Relaxed structures from a DFT study of the Frank partial of vacancy type in BAs (F-43m)

They can include metastable forms and reference structures, such as a clean host or a free molecule. Learned potentials proposed many of the starting structures, and made any amorphous part.

A clean dipole's atoms and cell (154 As and 154 B atoms), relaxed in r2SCAN:
308
Lattice="18.0787 -17.9376 -1.5981 17.0617 17.9376 1.6516 0 0 6.7669" pbc="T T T"
B 10.525 -8.769 0.035
As 10.556 -6.706 0.03
B 12.545 -6.226 0.045
B 6.673 -5.617 0.032
As 18.349 -4.468 0.047
As 12.597 -4.186 0.04
B 14.565 -3.65 0.036
As 6.74 -3.523 0.033
B 2.868 -2.522 0.021
As 20.349 -1.789 0.005
As 14.651 -1.621 0.018
B 22.277 -1.143 -0.013
B 16.595 -0.997 0.015
B 10.839 -0.679 0.043
As 3.013 -0.396 0.005
B 7.113 0.203 0.049
As 16.208 -15.436 0.075
B 18.225 -14.785 0.081
As 18.28 -12.702 0.075
B 20.267 -12.026 0.082
B 14.369 -11.847 0.062
As 20.285 -9.946 0.077
As 14.405 -9.779 0.055
As 26.13 -9.413 0.105
B 16.377 -9.198 0.062
B 22.238 -9.197 0.086
As 16.399 -7.143 0.054
As 22.233 -7.134 0.082
B 18.348 -6.518 0.059
B 24.146 -6.283 0.102
As 27.992 -6.184 0.149
B 29.92 -5.268 0.111
As 24.089 -4.271 0.101
B 20.268 -3.819 0.051
B 8.725 -3.071 0.071
As 29.899 -3.113 0.11
B 31.945 -2.411 0.089
As 32.047 -0.283 0.053
B 25.731 -2.897 0.283
As 8.855 -1.024 0.429
B 25.11 -1.549 1.111
As 25.477 0.403 1.63
B 23.568 4.036 1.647
As 11.476 -9.535 1.736
B 13.458 -9.025 1.743
As 13.487 -6.974 1.737
As 7.621 -6.413 1.723
B 15.456 -6.415 1.742
B 9.617 -5.957 1.728
As 15.489 -4.371 1.731
As 9.682 -3.912 1.723
B 17.428 -3.757 1.733
B 11.668 -3.427 1.725
As 3.826 -3.268 1.716
B 5.834 -2.673 1.716
As 23.174 -1.833 1.681
As 17.503 -1.714 1.71
As 11.801 -1.387 1.718
B 19.439 -1.079 1.695
B 13.764 -0.905 1.715
As 5.973 -0.464 1.709
B 4.027 0.306 1.703
B 33.139 0.388 1.736
As 19.58 0.955 1.681
As 13.848 1.105 1.71
B 21.525 1.555 1.665
B 15.784 1.749 1.704
As 4.157 2.443 1.694
B 6.175 3.195 1.698
As 10.166 3.173 1.704
B 29.391 3.462 1.72
As 21.578 3.578 1.673
As 15.818 3.791 1.699
B 11.943 4.296 1.705
B 17.753 4.43 1.691
As 6.157 5.371 1.694
As 29.452 5.543 1.707
As 23.602 6.101 1.664
As 11.923 6.338 1.707
B 8.027 6.431 1.7
As 17.758 6.483 1.691
B 25.579 6.612 1.67
B 19.719 7.087 1.684
B 13.852 7.158 1.7
As 25.601 8.679 1.676
As 19.739 9.147 1.685
As 13.851 9.23 1.702
B 9.915 9.608 1.721
B 21.719 9.703 1.68
B 15.82 9.944 1.693
As 21.754 11.783 1.681
As 15.84 12.025 1.691
B 17.84 12.684 1.683
As 17.904 14.77 1.677
As 19.214 -15.49 1.781
B 15.249 -14.698 1.764
As 21.262 -12.701 1.779
As 15.316 -12.608 1.756
B 17.302 -11.995 1.764
B 23.231 -11.929 1.786
As 17.334 -9.924 1.757
As 23.24 -9.816 1.783
B 19.297 -9.275 1.764
B 25.147 -8.861 1.797
As 19.302 -7.22 1.756
As 25.154 -6.786 1.802
B 21.232 -6.528 1.766
As 21.188 -4.503 1.752
B 23.063 -3.801 1.772
B 28.887 -2.407 1.818
As 29.043 -0.177 1.793
As 27.414 2.958 1.751
B 26.976 -5.602 1.855
As 26.899 -3.385 1.957
B 27.35 0.944 2.43
As 8.853 -1.023 3
B 24.397 1.201 3.271
As 24.508 3.275 3.331
B 9.07 3.757 3.345
As 17.044 17.593 3.342
B 14.369 -11.847 3.442
As 14.405 -9.779 3.438
B 16.377 -9.199 3.445
B 10.525 -8.769 3.431
As 16.398 -7.144 3.437
As 10.556 -6.706 3.429
B 18.347 -6.519 3.443
B 12.545 -6.226 3.423
B 6.673 -5.617 3.411
As 18.348 -4.47 3.43
As 12.597 -4.187 3.415
B 20.266 -3.821 3.435
B 14.566 -3.65 3.42
As 6.74 -3.523 3.402
B 8.725 -3.07 3.37
B 2.866 -2.521 3.408
As 20.345 -1.792 3.387
As 14.652 -1.621 3.413
B 22.268 -1.141 3.368
B 16.597 -0.997 3.405
B 10.835 -0.678 3.39
As 3.006 -0.395 3.402
As 32.129 -0.298 3.442
B 7.113 0.205 3.367
B 1.018 0.338 3.396
B 30.202 0.449 3.426
As 22.411 0.849 3.364
As 16.733 1.042 3.383
B 18.666 1.668 3.375
B 13.011 1.768 3.446
As 7.223 2.538 3.383
As 30.317 2.626 3.405
B 3.157 3.137 3.385
As 18.694 3.713 3.379
As 12.976 3.772 3.398
B 26.471 3.84 3.365
B 20.645 4.305 3.371
B 14.88 4.484 3.394
As 9.029 5.864 3.381
As 26.512 5.871 3.374
As 20.67 6.349 3.373
B 28.505 6.335 3.389
As 14.852 6.523 3.392
B 10.913 6.913 3.394
B 22.652 6.865 3.364
B 16.799 7.195 3.384
As 22.672 8.933 3.37
As 10.916 9.01 3.406
As 16.805 9.256 3.384
B 24.652 9.448 3.375
B 12.85 9.883 3.393
B 18.781 9.887 3.377
As 12.853 11.994 3.396
As 18.815 11.964 3.375
B 20.812 12.563 3.372
B 14.844 12.718 3.383
As 14.877 14.813 3.375
B 16.914 15.483 3.367
As 16.208 -15.435 3.464
B 18.223 -14.783 3.469
As 18.279 -12.702 3.46
B 20.265 -12.024 3.466
As 20.284 -9.946 3.46
As 26.135 -9.424 3.489
B 22.236 -9.197 3.47
As 22.231 -7.135 3.465
B 24.143 -6.285 3.485
As 27.995 -6.187 3.534
B 29.926 -5.277 3.495
As 24.083 -4.277 3.484
As 29.91 -3.13 3.495
B 31.964 -2.42 3.473
B 25.718 -2.912 3.66
As 11.097 1.264 3.834
B 27.333 0.956 4.266
B 25.079 -1.555 4.451
As 25.449 0.4 4.875
As 27.41 2.955 4.986
B 23.568 4.036 5.036
B 15.227 -14.705 5.147
As 15.308 -12.612 5.14
B 17.298 -11.998 5.147
As 17.332 -9.926 5.141
As 11.475 -9.55 5.119
B 19.296 -9.277 5.148
B 13.456 -9.027 5.127
As 19.301 -7.222 5.14
As 13.487 -6.971 5.121
As 7.615 -6.4 5.106
B 15.456 -6.416 5.125
B 9.598 -5.906 5.111
As 21.186 -4.507 5.136
As 15.489 -4.372 5.115
As 9.655 -3.825 5.106
B 17.428 -3.756 5.117
B 11.666 -3.471 5.108
As 3.84 -3.263 5.099
B 5.865 -2.675 5.099
As 23.165 -1.84 5.065
As 17.51 -1.711 5.095
As 11.72 -1.462 5.101
B 19.443 -1.079 5.081
B 13.722 -0.907 5.098
As 6.082 -0.487 5.091
As 29.014 -0.172 5.051
B 4.084 0.295 5.086
B 33.139 0.388 5.139
As 19.568 0.956 5.082
As 13.971 1.099 5.091
B 21.522 1.555 5.071
B 15.863 1.746 5.085
As 4.171 2.436 5.077
B 6.184 3.189 5.081
As 10.085 3.427 5.083
B 29.388 3.461 5.073
As 21.577 3.578 5.064
As 15.83 3.789 5.082
B 11.966 4.341 5.088
B 17.759 4.433 5.074
As 6.164 5.366 5.077
As 29.451 5.542 5.081
As 23.602 6.101 5.056
B 8.041 6.412 5.085
As 11.923 6.371 5.09
As 17.761 6.484 5.073
B 25.579 6.612 5.076
B 19.721 7.088 5.066
B 13.858 7.17 5.084
As 25.601 8.679 5.077
As 19.739 9.148 5.067
As 13.852 9.238 5.085
B 9.918 9.602 5.105
B 21.719 9.703 5.063
B 15.821 9.948 5.077
As 21.754 11.783 5.062
As 15.839 12.029 5.075
B 17.839 12.686 5.068
As 17.902 14.772 5.063
As 19.219 -15.49 5.161
As 21.263 -12.7 5.16
B 23.231 -11.928 5.167
As 23.24 -9.815 5.164
B 25.146 -8.86 5.176
As 25.154 -6.785 5.182
B 21.23 -6.53 5.15
B 26.975 -5.598 5.237
B 23.06 -3.806 5.155
B 28.882 -2.404 5.176
As 26.896 -3.379 5.337
As 11.098 1.263 6.365
As 22.484 0.838 6.748
B 24.538 1.187 6.664
B 13.014 1.767 6.74
As 24.526 3.255 6.714
B 26.508 3.691 6.748
B 22.648 6.869 6.748
As 17.037 17.593 6.744
B 1.034 0.337 6.767
B 30.039 0.498 6.801
As 16.725 1.043 6.789
B 18.651 1.67 6.775
As 7.223 2.536 6.783
As 30.268 2.639 6.787
B 3.159 3.138 6.763
As 18.69 3.715 6.766
B 9.072 3.752 6.826
As 12.976 3.771 6.778
B 20.641 4.309 6.755
B 14.881 4.484 6.771
As 26.538 5.795 6.758
As 9.03 5.861 6.789
B 28.512 6.316 6.773
As 20.668 6.352 6.757
As 14.853 6.523 6.773
B 10.913 6.913 6.789
B 16.8 7.195 6.767
As 22.671 8.938 6.754
As 10.916 9.01 6.794
As 16.806 9.257 6.767
B 24.649 9.465 6.759
B 12.85 9.882 6.781
B 18.783 9.888 6.76
As 12.853 11.993 6.783
As 18.818 11.966 6.758
B 20.817 12.566 6.755
B 14.843 12.717 6.77
As 14.876 14.811 6.765
B 16.911 15.483 6.755

A clean dipole's atoms and cell (156 As and 156 B atoms), relaxed in r2SCAN:
312
Lattice="18.8121 -17.935 -1.696 16.7542 17.935 1.7074 0 0 6.7669" pbc="T T T"
As 17.542 -15.481 -0.072
B 19.538 -14.761 -0.067
As 7.746 -3.524 -0.063
As 31.318 -3.254 -0.059
B 27.302 -2.787 -0.086
B 3.778 -2.479 -0.082
As 19.556 -12.67 -0.039
As 13.559 -12.614 -0.045
B 15.564 -11.995 -0.036
B 21.533 -11.905 -0.033
As 15.594 -9.917 -0.012
As 21.548 -9.814 -0.006
B 17.574 -9.254 -0.004
B 11.668 -8.976 -0.011
B 23.499 -8.968 0.001
As 17.587 -7.195 0.022
As 11.69 -6.93 0.007
As 23.507 -6.887 0.024
B 19.536 -6.487 0.03
B 13.689 -6.428 0.025
As 29.37 -6.222 -0.021
B 25.447 -5.97 0.025
B 7.708 -5.672 -0.044
As 25.425 -3.88 0.047
B 9.8 -3.412 0
As 13.725 -4.405 0.059
As 19.514 -4.446 0.059
B 15.67 -3.765 0.065
B 21.427 -3.705 0.071
As 15.71 -1.724 0.111
As 21.294 -1.699 0.147
B 12.097 -1.025 0.065
B 17.58 -1.034 0.114
As 17.521 1.016 0.124
As 23.017 0.995 0.139
B 23.14 -0.967 0.223
As 12.028 0.959 0.233
B 28.271 0.289 1.442
As 30.285 -0.399 1.528
As 6.6 -0.221 1.46
B 4.638 0.416 1.547
As 20.54 -15.445 1.621
B 16.53 -14.784 1.623
As 28.346 -3.442 1.609
As 4.788 -3.22 1.621
B 6.817 -2.62 1.604
B 30.295 -2.571 1.615
As 0.72 -0.347 1.587
B 34.301 0.337 1.601
As 4.711 2.59 1.626
As 28.229 2.568 1.627
B 30.259 3.196 1.635
As 18.519 14.77 1.64
B 14.489 15.438 1.639
As 16.559 -12.696 1.651
As 22.535 -12.555 1.655
B 18.552 -12 1.658
B 12.611 -11.822 1.654
B 24.479 -11.675 1.665
As 18.572 -9.922 1.684
As 12.634 -9.748 1.672
As 24.499 -9.579 1.689
B 14.626 -9.193 1.685
B 20.543 -9.177 1.691
B 26.431 -8.655 1.704
As 14.651 -7.145 1.71
As 20.545 -7.111 1.717
As 26.446 -6.561 1.707
As 8.688 -6.5 1.656
B 16.613 -6.51 1.719
B 22.494 -6.303 1.724
B 10.717 -6.141 1.685
B 28.355 -5.586 1.656
As 16.619 -4.466 1.748
As 10.771 -4.103 1.713
B 12.783 -3.691 1.748
B 6.654 3.513 1.655
B 24.341 3.973 1.737
As 6.674 5.632 1.675
As 24.388 6.035 1.71
As 12.575 6.314 1.733
B 26.402 6.436 1.676
As 18.467 6.482 1.733
B 8.599 6.589 1.72
B 14.527 7.11 1.728
B 20.434 7.105 1.726
As 26.411 8.528 1.679
As 8.618 8.679 1.712
As 14.52 9.177 1.703
As 20.452 9.155 1.7
B 10.548 9.607 1.699
B 22.451 9.685 1.687
B 16.495 9.911 1.697
As 22.467 11.772 1.667
As 16.505 11.989 1.672
B 12.507 12.567 1.668
B 18.503 12.678 1.666
As 22.463 -4.255 1.757
B 18.543 -3.775 1.756
B 24.398 -3.381 1.774
As 12.88 -1.695 1.804
As 18.495 -1.73 1.791
B 14.775 -1.028 1.794
B 20.354 -1.028 1.815
As 14.735 1.008 1.845
As 20.313 1.003 1.809
B 16.603 1.711 1.813
B 22.197 1.677 1.841
As 10.69 3.388 1.774
As 22.309 3.655 1.769
As 16.541 3.756 1.77
B 12.616 4.264 1.763
B 18.468 4.438 1.762
As 24.227 -1.368 1.953
B 10.993 1.405 1.976
As 9.415 0.102 2.154
B 25.645 -0.053 2.905
B 7.626 0.699 3.058
As 27.508 -0.642 3.161
As 3.675 -0.326 3.244
As 17.537 -15.481 3.313
B 19.536 -14.76 3.319
As 19.555 -12.67 3.346
As 13.564 -12.612 3.339
B 15.566 -11.994 3.348
B 7.713 -5.67 3.337
As 7.771 -3.525 3.312
As 31.307 -3.249 3.32
B 27.379 -2.839 3.316
B 3.771 -2.479 3.304
As 33.285 -0.371 3.281
B 31.293 0.323 3.252
B 1.704 0.362 3.279
As 31.274 2.466 3.317
As 7.692 2.855 3.321
B 3.703 3.267 3.318
B 27.324 3.482 3.345
As 15.501 14.753 3.334
B 17.502 15.467 3.329
B 21.532 -11.904 3.352
As 15.595 -9.916 3.372
As 21.548 -9.813 3.379
B 17.574 -9.254 3.38
B 11.669 -8.971 3.359
B 23.5 -8.97 3.387
As 17.585 -7.197 3.407
As 11.69 -6.924 3.372
As 23.51 -6.889 3.41
B 19.533 -6.49 3.414
B 13.69 -6.427 3.402
As 29.363 -6.209 3.36
B 25.454 -5.975 3.411
As 19.508 -4.451 3.443
As 13.724 -4.404 3.433
As 25.449 -3.89 3.434
B 15.671 -3.765 3.442
B 9.841 -3.389 3.413
As 25.297 3.182 3.449
B 9.627 3.901 3.433
As 27.371 5.61 3.359
As 9.605 5.989 3.415
As 21.399 6.384 3.421
As 15.537 6.476 3.426
B 23.408 6.84 3.392
B 11.552 6.903 3.418
B 17.492 7.176 3.42
As 23.425 8.901 3.377
As 11.552 8.989 3.396
As 17.495 9.236 3.394
B 25.431 9.341 3.369
B 13.51 9.818 3.39
B 19.481 9.888 3.387
As 13.515 11.911 3.365
As 19.5 11.969 3.363
B 21.51 12.574 3.355
B 15.497 12.662 3.36
B 21.415 -3.708 3.452
As 15.717 -1.725 3.465
As 21.253 -1.704 3.507
B 17.59 -1.035 3.478
As 17.526 1.015 3.491
B 19.396 1.701 3.485
As 13.654 3.695 3.469
As 19.421 3.738 3.457
B 15.571 4.434 3.456
B 21.367 4.365 3.455
B 12.078 -1.038 3.55
B 23.068 -0.978 3.583
As 23.047 0.998 3.559
B 13.823 1.687 3.559
As 11.973 0.947 3.655
B 25.044 1.205 3.728
As 10.157 -1.471 3.863
As 6.681 -0.253 4.773
B 28.382 0.258 4.863
B 4.689 0.405 4.886
As 20.549 -15.446 5.002
B 16.529 -14.782 5.01
As 16.559 -12.695 5.035
As 22.54 -12.559 5.037
B 18.551 -11.999 5.042
B 12.612 -11.816 5.035
B 24.486 -11.688 5.049
As 8.687 -6.509 5.039
As 28.356 -3.448 5.025
As 4.793 -3.219 5
B 6.829 -2.627 4.975
B 30.309 -2.574 5.014
As 30.342 -0.405 4.95
As 0.707 -0.347 4.972
B 34.286 0.337 4.986
As 4.719 2.585 4.99
As 28.256 2.564 4.999
B 30.27 3.2 5.018
B 6.648 3.519 4.991
As 6.674 5.635 5.042
B 12.503 12.571 5.049
B 18.502 12.677 5.05
As 18.516 14.768 5.025
B 14.483 15.439 5.018
As 18.572 -9.922 5.067
As 12.632 -9.738 5.055
As 24.502 -9.585 5.074
B 14.625 -9.189 5.068
B 20.541 -9.177 5.074
B 26.433 -8.658 5.089
As 14.647 -7.141 5.093
As 20.544 -7.112 5.1
As 26.449 -6.564 5.095
B 16.611 -6.507 5.103
B 22.489 -6.304 5.105
B 10.733 -6.21 5.074
B 28.361 -5.59 5.057
As 16.616 -4.462 5.133
As 22.458 -4.258 5.132
As 10.786 -4.206 5.089
B 18.541 -3.775 5.141
B 12.798 -3.705 5.136
B 24.389 -3.387 5.138
B 24.324 4.056 5.091
B 12.623 4.279 5.149
B 18.473 4.439 5.145
As 24.373 6.082 5.086
As 12.577 6.322 5.118
B 26.399 6.444 5.058
As 18.47 6.483 5.116
B 8.603 6.583 5.098
B 14.528 7.113 5.113
B 20.437 7.106 5.11
As 26.413 8.533 5.062
As 8.618 8.678 5.092
As 14.521 9.179 5.087
As 20.453 9.155 5.084
B 10.546 9.613 5.081
B 22.454 9.679 5.071
B 16.496 9.911 5.081
As 22.471 11.771 5.052
As 16.505 11.988 5.056
As 13.027 -1.71 5.173
As 18.487 -1.731 5.185
B 14.872 -1.029 5.174
B 20.361 -1.029 5.209
As 14.772 1.007 5.215
As 20.268 1.003 5.189
B 16.631 1.715 5.19
B 22.122 1.674 5.198
As 10.684 3.442 5.161
As 22.302 3.657 5.152
As 16.548 3.758 5.152
As 24.124 -1.39 5.278
B 25.47 0.189 5.373
B 10.92 1.473 5.365
As 10.236 -1.524 6.34
B 24.865 1.35 6.346
As 27.277 -0.52 6.433
As 9.292 0.599 6.384
B 7.345 0.684 6.465
As 3.709 -0.325 6.615
B 31.32 0.326 6.649
As 33.296 -0.371 6.679
B 1.72 0.361 6.651
As 31.276 2.466 6.704
As 7.604 2.912 6.695
B 3.718 3.262 6.698
B 27.334 3.473 6.716
As 27.374 5.611 6.74
As 13.513 11.912 6.747
As 19.501 11.969 6.746
B 21.511 12.576 6.736
B 15.496 12.663 6.742
As 15.498 14.754 6.717
B 17.499 15.468 6.712
As 25.292 3.233 6.767
As 13.661 3.696 6.847
As 19.42 3.737 6.844
B 9.614 3.908 6.828
B 15.575 4.436 6.838
B 21.367 4.363 6.841
As 9.598 5.994 6.808
As 21.398 6.381 6.807
As 15.539 6.477 6.809
B 23.408 6.833 6.789
B 11.551 6.905 6.803
B 17.493 7.177 6.803
As 23.423 8.895 6.77
As 11.551 8.991 6.778
As 17.496 9.236 6.777
B 25.428 9.336 6.754
B 13.51 9.819 6.773
B 19.481 9.889 6.77
B 13.861 1.688 6.912
B 19.396 1.7 6.887
